Relaxed structures: Ag(111) on Ga2O3(0001) (corundum structure)

The metal film is strained to fit the substrate, and the learned potential PET-MAD placed it. DFT then relaxed the substrate's upper half and the film's two nearest planes, with the rest of the film rigid.

The substrate's slab alone (32 Ga and 48 O atoms), relaxed in r2SCAN+rVV10:
80
Lattice="9.949 0 0 -4.9745 8.6161 0 0 0 27.8836" pbc="T T F"
Ga -0.002 2.869 5.5
Ga 4.972 2.869 5.5
Ga -2.49 7.177 5.5
Ga 2.485 7.177 5.5
O 1.656 0.123 5.609
O 6.63 0.123 5.609
O 4.035 1.371 5.609
O 9.01 1.371 5.609
O 1.764 2.808 5.609
O 6.739 2.808 5.609
O -0.831 4.431 5.609
O 4.143 4.431 5.609
O 1.548 5.679 5.609
O 6.523 5.679 5.609
O -0.723 7.115 5.609
O 4.252 7.115 5.609
Ga 2.485 4.306 6.5
Ga 7.46 4.306 6.5
Ga -0.002 8.614 6.5
Ga 4.973 8.614 6.5
Ga 2.486 1.434 6.855
Ga 7.46 1.434 6.855
Ga -0.002 5.742 6.855
Ga 4.973 5.742 6.855
O 3.435 0.001 7.846
O 8.409 0.001 7.846
O 0.77 1.33 7.846
O 5.744 1.33 7.846
O 3.254 2.973 7.846
O 8.229 2.973 7.846
O 0.948 4.309 7.846
O 5.922 4.309 7.846
O -1.717 5.638 7.846
O 3.257 5.638 7.846
O 0.767 7.281 7.846
O 5.741 7.281 7.846
Ga 0 2.872 8.686
Ga 4.974 2.872 8.686
Ga -2.487 7.18 8.686
Ga 2.487 7.18 8.686
Ga 0 0 9.24
Ga 4.975 0 9.24
Ga -2.487 4.308 9.24
Ga 2.487 4.308 9.24
O -0.769 1.537 10.102
O 4.205 1.537 10.103
O 1.54 2.873 10.102
O 6.514 2.873 10.102
O -0.771 4.205 10.102
O 4.203 4.205 10.102
O -3.256 5.845 10.102
O 1.718 5.845 10.102
O -0.947 7.181 10.102
O 4.027 7.181 10.102
O -3.259 8.513 10.102
O 1.716 8.513 10.102
Ga 2.487 1.435 11.093
Ga 7.462 1.435 11.093
Ga 0 5.744 11.093
Ga 4.974 5.744 11.093
Ga 0 2.872 11.454
Ga 4.974 2.872 11.454
Ga -2.488 7.179 11.454
Ga 2.487 7.179 11.454
O 3.207 0.063 12.338
O 8.181 0.063 12.338
O 0.938 1.498 12.338
O 5.912 1.498 12.338
O 3.316 2.745 12.338
O 8.29 2.745 12.338
O 0.72 4.371 12.338
O 5.694 4.371 12.338
O -1.549 5.806 12.338
O 3.425 5.806 12.338
O 0.828 7.054 12.338
O 5.803 7.054 12.338
Ga 0 -0.001 12.436
Ga 4.974 -0.001 12.436
Ga -2.488 4.307 12.436
Ga 2.487 4.307 12.436

The strained film alone (52 Ag atoms), relaxed in r2SCAN+rVV10:
52
Lattice="9.949 0 0 -4.9745 8.6161 0 0 0 27.8836" pbc="T T F"
Ag 1.191 0.629 14.563
Ag 3.87 1.292 14.563
Ag 6.549 1.955 14.563
Ag -0.722 2.617 14.563
Ag 1.957 3.28 14.563
Ag 4.635 3.943 14.563
Ag -2.635 4.606 14.563
Ag 0.043 5.269 14.563
Ag 2.722 5.931 14.563
Ag 5.401 6.594 14.563
Ag -1.87 7.257 14.563
Ag 0.809 7.92 14.563
Ag 3.487 8.582 14.563
Ag 2.722 0.187 17.013
Ag 5.401 0.85 17.013
Ag 8.079 1.512 17.013
Ag 0.809 2.175 17.013
Ag 3.488 2.838 17.013
Ag 6.166 3.501 17.013
Ag -1.104 4.163 17.013
Ag 1.574 4.826 17.013
Ag 4.253 5.489 17.013
Ag -3.018 6.152 17.013
Ag -0.339 6.815 17.013
Ag 2.34 7.477 17.013
Ag 5.018 8.14 17.013
Ag 6.934 0.408 19.447
Ag -0.337 1.071 19.447
Ag 2.342 1.734 19.447
Ag 5.021 2.396 19.447
Ag 7.699 3.059 19.447
Ag 0.429 3.722 19.447
Ag 3.107 4.385 19.447
Ag 5.786 5.048 19.447
Ag -1.485 5.71 19.447
Ag 1.194 6.373 19.447
Ag 3.873 7.036 19.447
Ag -3.398 7.699 19.447
Ag -0.719 8.361 19.447
Ag 1.194 0.629 21.8
Ag 3.873 1.292 21.8
Ag 6.551 1.954 21.8
Ag -0.719 2.617 21.8
Ag 1.959 3.28 21.8
Ag 4.638 3.943 21.8
Ag -2.632 4.606 21.8
Ag 0.046 5.268 21.8
Ag 2.725 5.931 21.8
Ag 5.403 6.594 21.8
Ag -1.867 7.257 21.8
Ag 0.811 7.919 21.8
Ag 3.49 8.582 21.8
